Relaxed surfaces of ZnBeSe2 (Pmn21)

Miller indices refer to the conventional cell with roughly a = 3.8 Å, b = 19.8 Å, c = 6.2 Å. A slab's termination, or an adsorbate's site, needn't be the most stable one. Unless it was free, the lattice is the bulk crystal's, which may come from another functional.

A (100) slab (18 Be, 36 Se and 18 Zn atoms), relaxed in r2SCAN:
72
Lattice="6.2836 0 0 0 19.9491 0 0 0 23.4485" pbc="T T F"
Se 0.674 0.462 6.557
Se 0.965 13.824 6.836
Se 4.109 15.783 6.825
Se 3.823 3.045 6.896
Se 0.656 7.284 6.949
Se 4.092 9.68 7.064
Zn 2.865 0.928 7.279
Zn 6.086 2.534 7.317
Zn 2.941 7.646 7.421
Be 3.002 14.075 7.493
Be 6.147 15.545 7.481
Be 6.107 9.145 7.592
Zn 0.025 19.33 8.627
Be 3.189 3.973 8.804
Se 0.922 4.116 8.765
Se 4.067 6.043 8.813
Be 0.045 6.208 8.801
Zn 0.074 12.732 8.812
Zn 3.192 16.939 8.751
Se 3.877 19.299 8.777
Be 3.255 10.547 8.923
Se 0.734 16.968 8.906
Se 0.933 10.427 8.974
Se 3.877 12.718 8.983
Se 0.735 0.583 10.666
Zn 0.028 2.933 10.728
Se 3.864 2.944 10.732
Se 0.72 7.241 10.738
Zn 3.163 0.586 10.777
Zn 3.19 7.257 10.765
Be 0.081 9.413 10.816
Se 4.07 9.567 10.797
Se 0.942 13.915 10.794
Se 4.079 15.859 10.794
Be 0.05 15.963 10.839
Be 3.202 13.8 10.857
Be 3.192 3.987 12.609
Be 0.06 6.149 12.591
Be 3.223 10.536 12.633
Se 0.937 4.09 12.655
Se 4.084 6.034 12.654
Se 0.928 10.383 12.651
Zn 0.048 12.692 12.684
Se 3.862 12.708 12.711
Se 0.722 17.005 12.717
Zn 3.17 17.016 12.721
Zn 0.021 19.363 12.671
Se 3.876 19.366 12.783
Se 3.876 2.982 14.542
Se 0.735 7.231 14.465
Be 0.113 9.402 14.525
Se 4.075 9.522 14.475
Zn 3.216 7.218 14.636
Be 3.187 13.742 14.648
Se 0.925 13.906 14.635
Be 0.047 15.976 14.645
Se 0.735 0.65 14.672
Zn 0.05 3.01 14.698
Se 4.064 15.833 14.684
Zn 3.167 0.619 14.822
Be 2.965 10.804 15.857
Be 3.006 4.404 15.968
Be 6.143 5.874 15.955
Zn 6.082 12.303 16.027
Zn 2.944 17.415 16.131
Zn 6.006 19.021 16.169
Se 0.95 10.269 16.384
Se 3.798 12.666 16.5
Se 0.967 4.166 16.624
Se 4.106 6.125 16.613
Se 0.681 16.904 16.552
Se 3.816 19.487 16.891

A (110) slab (18 Be, 36 Se and 18 Zn atoms), relaxed in r2SCAN:
72
Lattice="6.2836 0 0 0 20.3085 0 0 0 24.3994" pbc="T T F"
Se 0.673 17.262 6.928
Se 0.652 7.527 7.027
Se 3.818 19.859 7.039
Zn 2.925 17.7 7.438
Zn 2.927 7.802 7.556
Se 4.094 9.855 7.572
Zn 6.008 19.278 7.682
Be 6.11 9.234 8.005
Se 0.934 4.068 8.073
Se 0.93 13.932 8.106
Se 4.095 5.943 8.567
Be 0.129 6.06 8.632
Be 0.127 15.933 8.62
Se 4.087 15.885 8.564
Be 2.926 4.135 8.778
Be 2.926 14.06 8.794
Zn 3.154 0.258 9.257
Se 0.727 0.281 9.418
Se 0.933 10.241 9.598
Be 3.249 10.369 9.552
Zn 0.042 2.635 9.777
Se 3.868 2.542 9.93
Zn 0.072 12.552 9.866
Se 3.873 12.501 10.008
Se 0.734 6.769 10.736
Zn 3.205 6.792 10.747
Se 0.732 16.677 10.717
Zn 3.181 16.72 10.74
Se 3.885 19.037 11.062
Be 0.094 8.888 11.205
Se 4.079 9.046 11.204
Zn 0.033 18.997 11.153
Be 3.196 3.198 12.008
Se 0.941 3.309 11.974
Se 0.947 13.314 12.035
Be 3.208 13.192 12.059
Be 0.066 5.336 12.34
Se 4.088 5.214 12.365
Se 4.082 15.219 12.426
Be 0.054 15.33 12.391
Se 0.937 9.481 13.196
Be 3.236 9.64 13.195
Zn 3.175 19.839 13.246
Se 0.743 19.8 13.338
Zn 0.039 1.807 13.66
Se 3.874 1.851 13.682
Zn 0.063 11.736 13.653
Se 3.875 11.759 13.663
Se 0.731 6.027 14.391
Zn 3.214 5.976 14.533
Se 0.726 15.986 14.469
Zn 3.184 15.892 14.623
Be 0.108 8.159 14.847
Se 4.074 8.287 14.801
Se 3.869 18.247 14.981
Zn 0.012 18.27 15.143
Be 6.068 4.468 15.606
Be 6.068 14.393 15.621
Se 0.945 2.643 15.835
Be 3.269 2.595 15.779
Be 3.271 12.468 15.767
Se 0.953 12.585 15.832
Se 4.072 4.596 16.293
Se 4.075 14.459 16.326
Be 2.968 9.294 16.395
Zn 2.866 19.558 16.718
Se 0.952 8.673 16.827
Zn 6.069 10.726 16.843
Zn 6.067 0.828 16.961
Se 3.793 11.001 17.372
Se 0.676 18.978 17.361
Se 3.815 1.266 17.471

A (130) slab (24 Be, 48 Se and 24 Zn atoms), relaxed in r2SCAN:
96
Lattice="6.2836 0 0 0 22.9817 0 0 0 25.1606" pbc="T T F"
Se 0.594 1.56 6.633
Se 0.607 20.346 6.878
Se 0.91 5.561 6.991
Se 0.899 16.769 6.957
Se 0.609 9.158 7.111
Se 0.909 12.728 7.134
Zn 2.766 1.568 7.42
Zn 2.844 20.427 7.455
Zn 2.868 9.193 7.64
Be 2.886 16.637 7.643
Be 2.892 5.4 7.671
Be 2.897 12.886 7.802
Zn 0.09 22.505 7.874
Zn 0.111 3.516 8.011
Se 4.07 18.431 8.002
Se 3.901 22.516 7.981
Se 4.084 7.172 8.063
Zn 0.141 14.797 8.124
Be 0.111 18.526 8.073
Be 0.126 7.275 8.174
Se 3.882 3.533 8.251
Be 0.155 10.979 8.276
Se 3.883 14.777 8.276
Se 4.068 11.139 8.4
Se 0.726 18.497 10.293
Zn 3.165 18.533 10.324
Se 0.739 22.598 10.258
Zn 3.159 22.6 10.334
Be 3.176 3.478 10.426
Se 0.929 3.587 10.372
Se 0.724 7.248 10.391
Zn 3.187 7.278 10.391
Se 0.927 10.89 10.418
Be 3.21 11.039 10.515
Be 3.187 14.783 10.477
Se 0.938 14.902 10.464
Se 4.09 5.26 11.394
Be 0.066 5.357 11.432
Se 4.088 16.579 11.436
Zn 0.038 20.567 11.388
Se 3.897 20.57 11.439
Zn 0.033 1.611 11.46
Se 3.875 1.628 11.522
Be 0.089 9.105 11.491
Zn 0.051 12.897 11.507
Be 0.06 16.674 11.467
Se 4.073 9.246 11.568
Se 3.871 12.915 11.556
Se 0.73 5.346 13.604
Se 0.932 9.015 13.593
Se 0.733 16.633 13.638
Be 3.202 1.587 13.694
Se 0.946 1.682 13.725
Zn 3.193 5.364 13.654
Be 3.231 9.156 13.669
Be 3.208 12.904 13.729
Zn 3.175 16.65 13.7
Se 0.755 20.673 13.722
Se 0.948 13.001 13.767
Zn 3.18 20.675 13.773
Be 0.068 7.222 14.646
Se 4.08 3.358 14.697
Be 0.045 3.478 14.684
Se 4.069 7.37 14.743
Be 0.035 14.783 14.734
Zn 0.045 10.983 14.77
Se 3.866 11.012 14.77
Se 4.071 14.674 14.789
Zn 0.017 18.643 14.827
Zn 0.023 22.709 14.837
Se 3.881 18.645 14.902
Se 3.867 22.746 14.868
Se 0.926 7.122 16.761
Se 0.741 3.484 16.885
Be 3.297 7.282 16.885
Se 0.741 14.728 16.909
Zn 3.283 3.464 17.036
Be 3.268 10.986 16.986
Se 0.943 11.089 17.098
Zn 3.253 14.745 17.149
Be 3.253 22.717 17.087
Se 0.759 18.727 17.18
Se 0.929 22.811 17.158
Zn 3.232 18.737 17.287
Be 6.039 5.375 17.358
Be 6.027 1.624 17.518
Zn 6.01 9.068 17.521
Be 6.034 12.861 17.489
Zn 5.908 16.693 17.74
Zn 5.986 20.816 17.706
Se 4.051 5.532 18.026
Se 3.75 9.103 18.049
Se 4.041 1.491 18.203
Se 4.052 12.7 18.169
Se 3.748 20.896 18.283
Se 3.736 16.701 18.528

A (120) slab (18 Be, 36 Se and 18 Zn atoms), relaxed in r2SCAN:
72
Lattice="6.2836 0 0 0 21.3502 0 0 0 24.9535" pbc="T T F"
Se 0.666 18.412 6.926
Se 0.913 14.937 7.539
Zn 2.918 18.76 7.498
Se 3.812 20.954 7.457
Zn 6.002 20.277 7.998
Be 2.902 14.957 8.229
Se 0.926 11.02 8.288
Se 4.079 16.782 8.31
Be 0.12 16.82 8.378
Se 0.632 7.494 8.804
Be 2.914 11.283 8.928
Zn 0.15 13.19 9.004
Se 3.897 13.219 9.139
Se 0.934 3.904 9.231
Zn 2.893 7.603 9.322
Be 0.171 9.471 9.676
Se 4.089 9.645 9.762
Zn 3.15 21.29 9.76
Be 2.925 3.843 9.931
Se 0.723 21.284 9.927
Se 4.105 5.661 10.028
Be 0.14 5.786 10.121
Se 0.729 17.211 10.565
Zn 3.176 17.252 10.59
Zn 0.043 2.199 10.663
Se 3.869 2.08 10.802
Be 3.21 13.568 11.311
Se 0.953 13.682 11.296
Se 3.882 19.481 11.288
Zn 0.03 19.426 11.376
Se 0.949 9.72 11.806
Be 3.241 9.873 11.871
Se 4.086 15.493 12.006
Be 0.059 15.601 11.988
Se 0.746 6.083 12.31
Zn 3.218 6.106 12.326
Zn 0.076 11.857 12.628
Se 3.888 11.879 12.644
Se 0.944 2.469 12.947
Be 3.201 2.361 12.965
Be 0.1 8.089 13.082
Se 4.091 8.243 13.148
Be 0.068 4.394 13.643
Zn 3.171 19.887 13.577
Se 4.094 4.281 13.657
Se 0.74 19.832 13.666
Se 0.727 15.883 14.152
Zn 3.185 15.764 14.29
Zn 0.035 0.711 14.363
Se 3.871 0.751 14.388
Be 3.282 12.177 14.832
Se 0.963 12.302 14.926
Be 6.067 14.12 15.022
Se 3.865 18.029 15.026
Se 0.947 8.317 15.192
Zn 0.008 18.023 15.193
Be 3.313 8.492 15.278
Zn 6.035 10.36 15.632
Se 4.076 14.058 15.723
Se 0.756 4.743 15.815
Zn 3.292 4.773 15.949
Be 6.056 6.679 16.025
Se 3.774 10.469 16.15
Be 3.262 1.143 16.576
Se 0.938 1.18 16.643
Be 6.044 3.005 16.724
Se 4.068 6.942 16.665
Zn 2.861 19.035 16.955
Se 4.055 3.025 17.415
Se 0.671 18.359 17.496
Zn 6.059 20.553 17.456
Se 3.807 20.901 18.027

A (190) slab (36 Be, 72 Se and 36 Zn atoms), relaxed in r2SCAN with the first 48 atoms held:
144
Lattice="6.2836 0 0 0 39.6194 0 0 0 24.0047" pbc="T T F"
Se 4.045 32.595 10.8
Se 0.883 21.649 10.902
Be 3.154 28.278 10.948
Be 0.008 32.658 10.909
Se 0.685 34.829 10.857
Zn 3.118 34.84 10.876
Se 4.044 12.919 11.03
Be 0.035 19.528 11.04
Be 3.177 21.735 11.05
Zn 0.001 26.086 10.963
Se 3.824 26.099 10.986
Se 3.854 39.296 10.968
Zn 6.263 39.294 10.966
Se 0.713 1.967 11.121
Zn 3.121 1.968 11.124
Be 0.013 12.984 11.142
Se 0.682 15.163 11.104
Zn 3.143 15.176 11.126
Se 0.902 28.343 11.059
Se 3.827 6.434 11.232
Zn 6.26 6.423 11.214
Be 3.15 8.605 11.181
Se 4.025 19.614 11.188
Se 0.903 8.668 11.289
Se 4.045 29.309 12.715
Se 0.883 18.363 12.817
Be 0.008 29.372 12.824
Se 0.685 31.543 12.772
Zn 3.118 31.554 12.791
Se 4.044 9.633 12.945
Zn 0.001 22.8 12.878
Se 3.824 22.813 12.901
Be 3.154 24.992 12.863
Se 3.854 36.01 12.883
Zn 6.263 36.008 12.881
Se 0.682 11.877 13.019
Zn 3.143 11.89 13.041
Be 0.035 16.242 12.955
Be 3.177 18.449 12.965
Se 0.902 25.057 12.974
Se 0.713 38.3 13.036
Zn 3.121 38.302 13.039
Se 3.827 3.147 13.147
Zn 6.26 3.137 13.129
Be 3.15 5.319 13.096
Be 0.013 9.698 13.057
Se 4.025 16.328 13.103
Se 0.903 5.382 13.205
Se 3.767 6.341 6.91
Se 4.056 39.201 6.867
Se 0.649 1.798 7.004
Se 0.626 8.941 7.007
Se 4.042 19.439 7.051
Se 0.906 28.041 7.103
Se 3.757 32.571 7.093
Se 0.909 35.033 7.085
Se 0.625 21.696 7.212
Se 3.759 12.894 7.316
Se 0.912 15.37 7.314
Se 4.042 26.013 7.339
Zn 2.924 1.534 7.541
Zn 5.97 6.853 7.553
Zn 2.831 8.386 7.618
Zn 6.024 33.041 7.575
Be 2.917 34.484 7.619
Be 6.036 39.557 7.582
Zn 2.924 21.412 7.695
Be 2.951 27.822 7.744
Zn 6.022 13.38 7.797
Be 2.919 14.808 7.843
Be 6.024 19.818 7.76
Be 6.146 26.284 7.756
Be 0.039 35.912 8.928
Se 4.041 35.893 8.852
Se 0.695 38.105 8.944
Zn 3.153 38.178 8.86
Zn 0.005 2.997 9.008
Se 0.896 24.837 9.023
Zn 0.02 29.301 8.98
Se 3.83 29.351 9.048
Be 3.15 31.562 8.989
Se 3.862 3.091 9.094
Se 0.699 5.351 9.13
Zn 3.138 5.425 9.067
Se 4.043 16.206 9.082
Zn 3.182 18.504 9.118
Be 0.036 22.726 9.085
Be 3.207 24.981 9.126
Se 0.883 31.595 9.128
Zn 0.018 9.714 9.231
Be 3.163 11.917 9.234
Be 0.046 16.239 9.166
Se 0.687 18.434 9.192
Se 3.834 9.732 9.346
Se 4.028 22.863 9.281
Se 0.901 11.98 9.376
Se 4.043 25.996 14.629
Se 0.886 15.113 14.724
Se 0.692 28.245 14.659
Se 3.829 19.543 14.813
Be 3.188 21.738 14.839
Be 0.022 26.059 14.771
Zn 3.159 28.262 14.774
Se 4.025 6.381 14.877
Be 0.065 12.995 14.878
Be 3.178 15.251 14.92
Zn 0.04 19.473 14.886
Se 0.901 21.771 14.922
Se 3.841 32.625 14.875
Zn 6.28 32.552 14.938
Se 0.72 34.885 14.911
Be 0.008 6.414 15.015
Se 0.688 8.625 14.957
Zn 3.162 8.675 15.024
Se 4.038 13.139 14.982
Zn 3.147 34.98 14.997
Be 3.18 2.065 15.077
Zn 0.011 39.418 15.145
Se 3.837 39.491 15.06
Se 0.899 2.083 15.153
Be 3.004 11.693 16.249
Be 2.882 18.158 16.244
Be 6.06 23.169 16.162
Zn 2.88 24.596 16.208
Be 6.093 10.154 16.261
Zn 6.065 16.565 16.31
Be 6.059 3.493 16.386
Zn 2.882 4.935 16.43
Zn 5.973 29.591 16.386
Be 2.894 38.039 16.423
Zn 2.828 31.123 16.452
Zn 6.066 36.442 16.464
Se 0.9 11.963 16.666
Se 4.054 22.607 16.691
Se 0.618 25.082 16.689
Se 3.766 16.281 16.793
Se 4.051 2.943 16.92
Se 0.615 5.405 16.911
Se 4.048 9.935 16.902
Se 0.901 18.537 16.954
Se 3.768 29.036 16.998
Se 3.79 36.179 17
Se 0.626 31.635 17.094
Se 0.914 38.395 17.138
